Relaxed structures from a DFT study of cyclo[CH2CH2CH2CH2CH2CH2CHCH] adsorbed on Si-terminated IrSi(011) (axes b < a < c)

They can include metastable forms and reference structures, such as a clean host or a free molecule. Learned potentials proposed many of the starting structures, and made any amorphous part.

A slab (C8H14Ir48Si48), relaxed in rev-vdW-DF2 with the first 48 atoms held:
118
Lattice="13.176 0 0 -5.5698 11.9409 0 0 0 27.5" pbc="T T F"
Si 6.923 2.416 6
Si -0.296 2.818 6
Si 2.237 5.401 6
Si 8.194 5.803 6
Si -2.449 8.386 6
Si 3.507 8.788 6
Si 6.04 11.371 6
Si -1.179 11.774 6
Ir 0.398 0.6 6.788
Ir 4.62 2.107 6.788
Ir 8.888 3.585 6.788
Ir -0.066 5.092 6.788
Ir 4.201 6.571 6.788
Ir 8.423 8.078 6.788
Ir -0.485 9.556 6.788
Ir 3.737 11.063 6.788
Ir 6.696 0.194 7.05
Ir 10.963 1.672 7.05
Ir 2.009 3.179 7.05
Ir 6.277 4.657 7.05
Ir -2.677 6.164 7.05
Ir 1.59 7.643 7.05
Ir 5.812 9.15 7.05
Ir -3.096 10.628 7.05
Si 2.703 0.961 7.837
Si 8.66 1.364 7.837
Si 11.193 3.947 7.837
Si 3.973 4.349 7.837
Si 6.506 6.932 7.837
Si -0.713 7.334 7.837
Si 1.82 9.917 7.837
Si 7.777 10.319 7.837
Si 12.434 0.724 8.916
Si 5.215 1.126 8.916
Si 7.747 3.709 8.916
Si 0.528 4.111 8.916
Si 3.061 6.694 8.916
Si 9.018 7.096 8.916
Si -1.625 9.68 8.916
Si 4.331 10.082 8.916
Ir 10.131 0.415 9.704
Ir 1.222 1.894 9.704
Ir 5.444 3.401 9.704
Ir 9.712 4.879 9.704
Ir 0.758 6.386 9.704
Ir 5.025 7.864 9.704
Ir -3.929 9.371 9.704
Ir 0.339 10.849 9.704
Ir 7.517 1.5 9.901
Ir -1.379 2.972 9.908
Ir 2.829 4.495 9.9
Ir 7.117 5.962 9.892
Ir -1.854 7.467 9.913
Ir 2.426 8.939 9.903
Ir 6.638 10.451 9.911
Ir 3.332 0.035 9.98
Si 3.504 2.317 10.734
Si 9.5 2.646 10.722
Si -1.181 5.252 10.736
Si 4.816 5.641 10.705
Si 7.308 8.236 10.745
Si 0.131 8.608 10.729
Si 2.645 11.213 10.72
Si -4.564 11.607 10.731
Si 0.086 2.108 11.878
Si 6.064 2.462 11.898
Si 8.583 5.097 11.87
Si 1.42 5.43 11.87
Si 3.906 8.084 11.882
Si -3.255 8.415 11.886
Si -0.803 11.001 11.864
Si 5.246 11.415 11.882
Ir 6.839 0.218 12.512
Ir 2.174 3.217 12.548
Ir 6.263 4.804 12.488
Ir 10.95 1.824 12.565
Ir -2.543 6.212 12.596
Ir 1.593 7.778 12.556
Ir 5.95 9.2 12.597
Ir -3.125 10.74 12.554
Ir 3.652 5.82 12.74
Ir 4.187 1.192 12.795
Ir 8.329 2.843 12.764
Ir -0.509 4.288 12.785
Ir 7.977 7.27 12.795
Ir -1.012 8.797 12.795
Ir 3.306 10.265 12.791
Ir 7.471 11.809 12.79
Si 9.076 0.613 13.387
Si 1.836 1.029 13.403
Si 10.314 3.999 13.411
Si -0.281 6.565 13.414
Si 5.637 6.957 13.406
Si 8.195 9.552 13.419
Si 0.977 9.955 13.404
Si 4.352 3.648 13.563
H 5.946 1.303 14.77
C 4.875 1.526 14.873
C 4.708 2.978 15.308
H 6.761 3.628 15.295
H -1.135 11.404 15.368
C 4.195 0.476 15.739
H 3.096 0.577 15.659
H 3.777 3.102 15.894
C 5.912 3.626 16.006
H 7.34 1.426 16.175
H 5.673 4.692 16.177
C 4.545 0.587 17.235
C 6.975 1.581 17.206
H 0.839 11.426 17.228
C 6.411 3.011 17.324
C 6.019 0.444 17.618
H 4.152 1.542 17.622
H 7.209 3.677 17.692
H 7.873 1.495 17.839
H -1.595 11.738 17.753
H 5.618 3.049 18.092
H 6.055 0.355 18.717

A slab (C8H14Ir48Si48), relaxed in rev-vdW-DF2 with the first 48 atoms held:
118
Lattice="13.176 0 0 -5.5698 11.9409 0 0 0 27.5" pbc="T T F"
Si 6.923 2.416 6
Si -0.296 2.818 6
Si 2.237 5.401 6
Si 8.194 5.803 6
Si -2.449 8.386 6
Si 3.507 8.788 6
Si 6.04 11.371 6
Si -1.179 11.774 6
Ir 0.398 0.6 6.788
Ir 4.62 2.107 6.788
Ir 8.888 3.585 6.788
Ir -0.066 5.092 6.788
Ir 4.201 6.571 6.788
Ir 8.423 8.078 6.788
Ir -0.485 9.556 6.788
Ir 3.737 11.063 6.788
Ir 6.696 0.194 7.05
Ir 10.963 1.672 7.05
Ir 2.009 3.179 7.05
Ir 6.277 4.657 7.05
Ir -2.677 6.164 7.05
Ir 1.59 7.643 7.05
Ir 5.812 9.15 7.05
Ir -3.096 10.628 7.05
Si 2.703 0.961 7.837
Si 8.66 1.364 7.837
Si 11.193 3.947 7.837
Si 3.973 4.349 7.837
Si 6.506 6.932 7.837
Si -0.713 7.334 7.837
Si 1.82 9.917 7.837
Si 7.777 10.319 7.837
Si 12.434 0.724 8.916
Si 5.215 1.126 8.916
Si 7.747 3.709 8.916
Si 0.528 4.111 8.916
Si 3.061 6.694 8.916
Si 9.018 7.096 8.916
Si -1.625 9.68 8.916
Si 4.331 10.082 8.916
Ir 10.131 0.415 9.704
Ir 1.222 1.894 9.704
Ir 5.444 3.401 9.704
Ir 9.712 4.879 9.704
Ir 0.758 6.386 9.704
Ir 5.025 7.864 9.704
Ir -3.929 9.371 9.704
Ir 0.339 10.849 9.704
Ir 7.521 1.509 9.903
Ir -1.379 2.976 9.914
Ir 2.833 4.486 9.9
Ir -1.85 7.475 9.91
Ir 2.427 8.945 9.912
Ir 6.638 10.462 9.909
Ir -2.264 11.926 9.907
Ir 7.109 5.959 9.964
Si 3.516 2.276 10.72
Si 9.503 2.651 10.735
Si -1.177 5.26 10.739
Si 4.824 5.618 10.744
Si 7.309 8.262 10.728
Si 0.13 8.62 10.743
Si 2.631 11.231 10.73
Si -4.558 11.607 10.753
Si 0.096 2.134 11.885
Si 6.081 2.548 11.902
Si 8.59 5.13 11.875
Si 1.446 5.479 11.87
Si 3.908 8.111 11.876
Si -3.234 8.473 11.884
Si -0.783 11.086 11.874
Si 5.258 11.456 11.882
Ir 2.155 3.256 12.536
Ir 6.84 0.298 12.552
Ir 10.975 1.848 12.596
Ir -2.527 6.257 12.586
Ir 1.609 7.819 12.58
Ir 5.952 9.242 12.588
Ir -3.085 10.808 12.598
Ir 4.186 1.331 12.748
Ir 8.379 2.876 12.786
Ir -0.489 4.333 12.798
Ir 6.334 4.796 12.764
Ir 3.682 5.836 12.764
Ir 7.989 7.323 12.766
Ir -0.997 8.854 12.809
Ir 3.305 10.304 12.794
Ir 7.49 11.842 12.817
Si 9.094 0.635 13.405
Si 1.867 1.068 13.428
Si 10.357 4.04 13.405
Si -0.272 6.615 13.408
Si 5.635 7.031 13.397
Si 8.211 9.593 13.409
Si 0.98 10.022 13.405
Si 4.324 3.603 13.622
H 6.978 3.211 14.807
C 6.423 4.166 14.878
H 8.189 5.339 15.293
C 5.005 3.829 15.371
H 6.298 1.408 15.49
H 4.53 4.768 15.72
C 7.217 5.107 15.766
H 6.683 6.072 15.867
H 3.858 2.219 16.227
H 8.577 2.905 16.196
C 4.822 2.72 16.429
C 5.924 1.647 16.503
H 5.455 0.713 16.856
C 8.065 3.09 17.159
C 7.466 4.513 17.167
H 4.71 3.176 17.428
C 7.09 1.941 17.463
H 7.686 1.016 17.551
H 6.526 4.518 17.744
H 8.146 5.2 17.695
H 8.859 3.038 17.921
H 6.662 2.117 18.468

A slab (C8H14Ir48Si48), relaxed in rev-vdW-DF2 with the first 48 atoms held:
118
Lattice="13.176 0 0 -5.5698 11.9409 0 0 0 27.5" pbc="T T F"
Si 6.923 2.416 6
Si -0.296 2.818 6
Si 2.237 5.401 6
Si 8.194 5.803 6
Si -2.449 8.386 6
Si 3.507 8.788 6
Si 6.04 11.371 6
Si -1.179 11.774 6
Ir 0.398 0.6 6.788
Ir 4.62 2.107 6.788
Ir 8.888 3.585 6.788
Ir -0.066 5.092 6.788
Ir 4.201 6.571 6.788
Ir 8.423 8.078 6.788
Ir -0.485 9.556 6.788
Ir 3.737 11.063 6.788
Ir 6.696 0.194 7.05
Ir 10.963 1.672 7.05
Ir 2.009 3.179 7.05
Ir 6.277 4.657 7.05
Ir -2.677 6.164 7.05
Ir 1.59 7.643 7.05
Ir 5.812 9.15 7.05
Ir -3.096 10.628 7.05
Si 2.703 0.961 7.837
Si 8.66 1.364 7.837
Si 11.193 3.947 7.837
Si 3.973 4.349 7.837
Si 6.506 6.932 7.837
Si -0.713 7.334 7.837
Si 1.82 9.917 7.837
Si 7.777 10.319 7.837
Si 12.434 0.724 8.916
Si 5.215 1.126 8.916
Si 7.747 3.709 8.916
Si 0.528 4.111 8.916
Si 3.061 6.694 8.916
Si 9.018 7.096 8.916
Si -1.625 9.68 8.916
Si 4.331 10.082 8.916
Ir 10.131 0.415 9.704
Ir 1.222 1.894 9.704
Ir 5.444 3.401 9.704
Ir 9.712 4.879 9.704
Ir 0.758 6.386 9.704
Ir 5.025 7.864 9.704
Ir -3.929 9.371 9.704
Ir 0.339 10.849 9.704
Ir -1.366 2.973 9.897
Ir 2.831 4.484 9.903
Ir 7.113 5.952 9.896
Ir -1.85 7.477 9.895
Ir 2.421 8.942 9.912
Ir 6.638 10.453 9.909
Ir -2.263 11.925 9.912
Ir 7.553 1.539 9.981
Si 3.502 2.264 10.729
Si 9.543 2.668 10.728
Si -1.173 5.259 10.707
Si 4.799 5.646 10.716
Si 7.316 8.231 10.727
Si 0.13 8.613 10.744
Si 2.632 11.218 10.738
Si -4.554 11.597 10.732
Si 0.08 2.087 11.867
Si 6.068 2.426 11.864
Si 8.601 5.043 11.898
Si 1.431 5.464 11.881
Si 3.883 8.089 11.882
Si -3.252 8.437 11.872
Si -0.806 11.056 11.887
Si 5.232 11.412 11.879
Ir 10.93 1.831 12.52
Ir 6.24 4.796 12.5
Ir -2.539 6.21 12.505
Ir 6.811 0.215 12.57
Ir 2.132 3.238 12.555
Ir 1.579 7.788 12.596
Ir 5.957 9.2 12.57
Ir -3.108 10.769 12.589
Ir -0.51 4.273 12.735
Ir 4.157 1.308 12.797
Ir 8.244 2.799 12.799
Ir 3.661 5.841 12.788
Ir 7.988 7.258 12.775
Ir -1.027 8.807 12.792
Ir 3.301 10.271 12.797
Ir 7.464 11.798 12.78
Si 9.092 0.611 13.418
Si 1.824 1.026 13.412
Si 4.366 3.601 13.399
Si -0.321 6.554 13.411
Si 5.649 6.989 13.383
Si 8.198 9.549 13.41
Si 0.948 9.97 13.422
Si 10.405 3.991 13.552
H 7.739 4.549 14.727
C 8.273 3.597 14.85
H 6.471 2.481 15.303
C 9.697 3.892 15.305
H 8.428 6.355 15.333
H 10.144 2.966 15.714
C 7.46 2.686 15.752
H 7.959 1.707 15.869
H -2.298 5.567 15.99
H 6.161 4.927 16.142
C 9.931 5.074 16.274
C 8.833 6.149 16.346
H 9.317 7.095 16.644
C 7.26 3.33 17.141
C 6.688 4.763 17.1
H 10.098 4.681 17.292
C 7.692 5.902 17.346
H 7.114 6.84 17.424
H 6.58 2.672 17.706
H 8.216 3.323 17.692
H 5.912 4.855 17.877
H 8.146 5.747 18.343

A slab (C8H14Ir48Si48), relaxed in rev-vdW-DF2 with the first 48 atoms held:
118
Lattice="13.176 0 0 -5.5698 11.9409 0 0 0 27.5" pbc="T T F"
Si 6.923 2.416 6
Si -0.296 2.818 6
Si 2.237 5.401 6
Si 8.194 5.803 6
Si -2.449 8.386 6
Si 3.507 8.788 6
Si 6.04 11.371 6
Si -1.179 11.774 6
Ir 0.398 0.6 6.788
Ir 4.62 2.107 6.788
Ir 8.888 3.585 6.788
Ir -0.066 5.092 6.788
Ir 4.201 6.571 6.788
Ir 8.423 8.078 6.788
Ir -0.485 9.556 6.788
Ir 3.737 11.063 6.788
Ir 6.696 0.194 7.05
Ir 10.963 1.672 7.05
Ir 2.009 3.179 7.05
Ir 6.277 4.657 7.05
Ir -2.677 6.164 7.05
Ir 1.59 7.643 7.05
Ir 5.812 9.15 7.05
Ir -3.096 10.628 7.05
Si 2.703 0.961 7.837
Si 8.66 1.364 7.837
Si 11.193 3.947 7.837
Si 3.973 4.349 7.837
Si 6.506 6.932 7.837
Si -0.713 7.334 7.837
Si 1.82 9.917 7.837
Si 7.777 10.319 7.837
Si 12.434 0.724 8.916
Si 5.215 1.126 8.916
Si 7.747 3.709 8.916
Si 0.528 4.111 8.916
Si 3.061 6.694 8.916
Si 9.018 7.096 8.916
Si -1.625 9.68 8.916
Si 4.331 10.082 8.916
Ir 10.131 0.415 9.704
Ir 1.222 1.894 9.704
Ir 5.444 3.401 9.704
Ir 9.712 4.879 9.704
Ir 0.758 6.386 9.704
Ir 5.025 7.864 9.704
Ir -3.929 9.371 9.704
Ir 0.339 10.849 9.704
Ir 7.519 1.501 9.902
Ir 2.837 4.49 9.91
Ir 7.113 5.96 9.911
Ir -1.852 7.478 9.908
Ir 2.422 8.939 9.906
Ir 6.638 10.465 9.903
Ir -2.262 11.932 9.915
Ir -1.38 2.975 9.963
Si 3.511 2.275 10.741
Si 9.508 2.633 10.745
Si -1.18 5.278 10.724
Si 4.817 5.635 10.743
Si 7.318 8.246 10.73
Si 2.63 11.233 10.722
Si -4.558 11.606 10.741
Si 0.129 8.623 10.752
Si 0.108 2.144 11.873
Si 6.137 2.495 11.873
Si 8.592 5.129 11.875
Si 1.456 5.489 11.883
Si 3.905 8.103 11.873
Si -3.232 8.476 11.882
Si -0.783 11.096 11.886
Si 5.199 11.501 11.902
Ir 6.845 0.275 12.549
Ir 2.162 3.275 12.589
Ir 6.298 4.834 12.581
Ir -2.536 6.26 12.582
Ir 1.602 7.823 12.597
Ir 5.958 9.256 12.552
Ir -3.082 10.807 12.603
Ir 3.302 10.286 12.742
Ir 4.2 1.351 12.802
Ir 11.027 1.806 12.75
Ir 8.373 2.85 12.774
Ir -0.501 4.337 12.76
Ir 3.693 5.871 12.81
Ir 7.993 7.322 12.796
Ir -0.999 8.859 12.816
Ir 7.5 11.836 12.799
Si 1.873 1.059 13.413
Si 4.418 3.632 13.41
Si 10.321 4.05 13.383
Si -0.279 6.609 13.406
Si 5.668 7.039 13.406
Si 8.21 9.595 13.407
Si 0.985 10.024 13.424
Si 9.025 0.627 13.625
H 11.855 0.348 14.868
C 11.163 1.217 14.883
H -0.493 2.721 15.182
C 9.783 0.713 15.36
H 4.243 10.494 15.445
C 11.796 2.329 15.714
H 11.08 3.176 15.776
H 9.274 1.531 15.899
C 4.184 11.339 16.16
H 3.196 11.25 16.648
H 6.274 11.172 16.686
H -0.222 1.134 17.113
C 12.222 1.961 17.149
C 5.295 11.129 17.194
H -0.397 2.831 17.534
H 5.211 10.093 17.565
H 10.139 2.07 17.748
C 11.074 1.623 18.121
C 10.872 0.125 18.404
H 4.362 11.935 18.969
H 11.265 2.116 19.087
H 6.11 11.732 19.078

A slab (C8H14Ir48Si48), relaxed in rev-vdW-DF2 with the first 48 atoms held:
118
Lattice="13.176 0 0 -5.5698 11.9409 0 0 0 27.5" pbc="T T F"
Si 6.923 2.416 6
Si -0.296 2.818 6
Si 2.237 5.401 6
Si 8.194 5.803 6
Si -2.449 8.386 6
Si 3.507 8.788 6
Si 6.04 11.371 6
Si -1.179 11.774 6
Ir 0.398 0.6 6.788
Ir 4.62 2.107 6.788
Ir 8.888 3.585 6.788
Ir -0.066 5.092 6.788
Ir 4.201 6.571 6.788
Ir 8.423 8.078 6.788
Ir -0.485 9.556 6.788
Ir 3.737 11.063 6.788
Ir 6.696 0.194 7.05
Ir 10.963 1.672 7.05
Ir 2.009 3.179 7.05
Ir 6.277 4.657 7.05
Ir -2.677 6.164 7.05
Ir 1.59 7.643 7.05
Ir 5.812 9.15 7.05
Ir -3.096 10.628 7.05
Si 2.703 0.961 7.837
Si 8.66 1.364 7.837
Si 11.193 3.947 7.837
Si 3.973 4.349 7.837
Si 6.506 6.932 7.837
Si -0.713 7.334 7.837
Si 1.82 9.917 7.837
Si 7.777 10.319 7.837
Si 12.434 0.724 8.916
Si 5.215 1.126 8.916
Si 7.747 3.709 8.916
Si 0.528 4.111 8.916
Si 3.061 6.694 8.916
Si 9.018 7.096 8.916
Si -1.625 9.68 8.916
Si 4.331 10.082 8.916
Ir 10.131 0.415 9.704
Ir 1.222 1.894 9.704
Ir 5.444 3.401 9.704
Ir 9.712 4.879 9.704
Ir 0.758 6.386 9.704
Ir 5.025 7.864 9.704
Ir -3.929 9.371 9.704
Ir 0.339 10.849 9.704
Ir 7.517 1.5 9.902
Ir -1.379 2.972 9.908
Ir 2.83 4.495 9.899
Ir 7.117 5.962 9.894
Ir -1.854 7.468 9.912
Ir 2.425 8.939 9.904
Ir 6.638 10.451 9.912
Ir 3.332 0.035 9.98
Si 3.508 2.315 10.734
Si 9.501 2.647 10.721
Si -1.181 5.252 10.735
Si 4.817 5.639 10.708
Si 7.309 8.236 10.745
Si 0.131 8.608 10.729
Si 2.644 11.214 10.721
Si -4.564 11.607 10.733
Si 0.086 2.107 11.879
Si 6.064 2.465 11.901
Si 8.582 5.098 11.87
Si 1.42 5.432 11.869
Si 3.905 8.086 11.881
Si -3.255 8.418 11.886
Si -0.803 11.003 11.863
Si 5.247 11.417 11.882
Ir 6.839 0.22 12.517
Ir 2.173 3.218 12.538
Ir 6.263 4.805 12.497
Ir 10.95 1.825 12.564
Ir -2.543 6.213 12.594
Ir 1.593 7.779 12.556
Ir 5.951 9.203 12.597
Ir -3.124 10.742 12.56
Ir 3.652 5.822 12.742
Ir 4.189 1.193 12.8
Ir 8.33 2.844 12.763
Ir -0.509 4.289 12.784
Ir 7.977 7.272 12.794
Ir -1.012 8.799 12.796
Ir 3.306 10.267 12.792
Ir 7.473 11.811 12.792
Si 9.077 0.616 13.387
Si 1.838 1.033 13.409
Si 10.314 4.001 13.41
Si -0.282 6.566 13.413
Si 5.636 6.961 13.405
Si 8.195 9.553 13.419
Si 0.977 9.955 13.404
Si 4.346 3.648 13.562
H 5.97 1.324 14.793
C 4.891 1.525 14.876
H -1.301 11.414 15.192
C 4.674 2.973 15.307
H 6.555 4.042 15.329
C 4.223 0.443 15.717
H 3.147 0.679 15.832
H 3.715 3.056 15.848
C 5.829 3.655 16.068
H 7.03 1.914 16.519
H 5.427 4.544 16.587
H 5.901 0.001 17.031
C 4.83 0.254 17.125
C 6.617 2.786 17.056
H 7.499 3.368 17.376
H -1.223 11.297 17.544
H 3.79 2.054 17.75
C 4.637 1.438 18.093
C 5.877 2.318 18.31
H 6.595 1.756 18.932
H 5.585 3.201 18.906
H 4.332 1.049 19.078
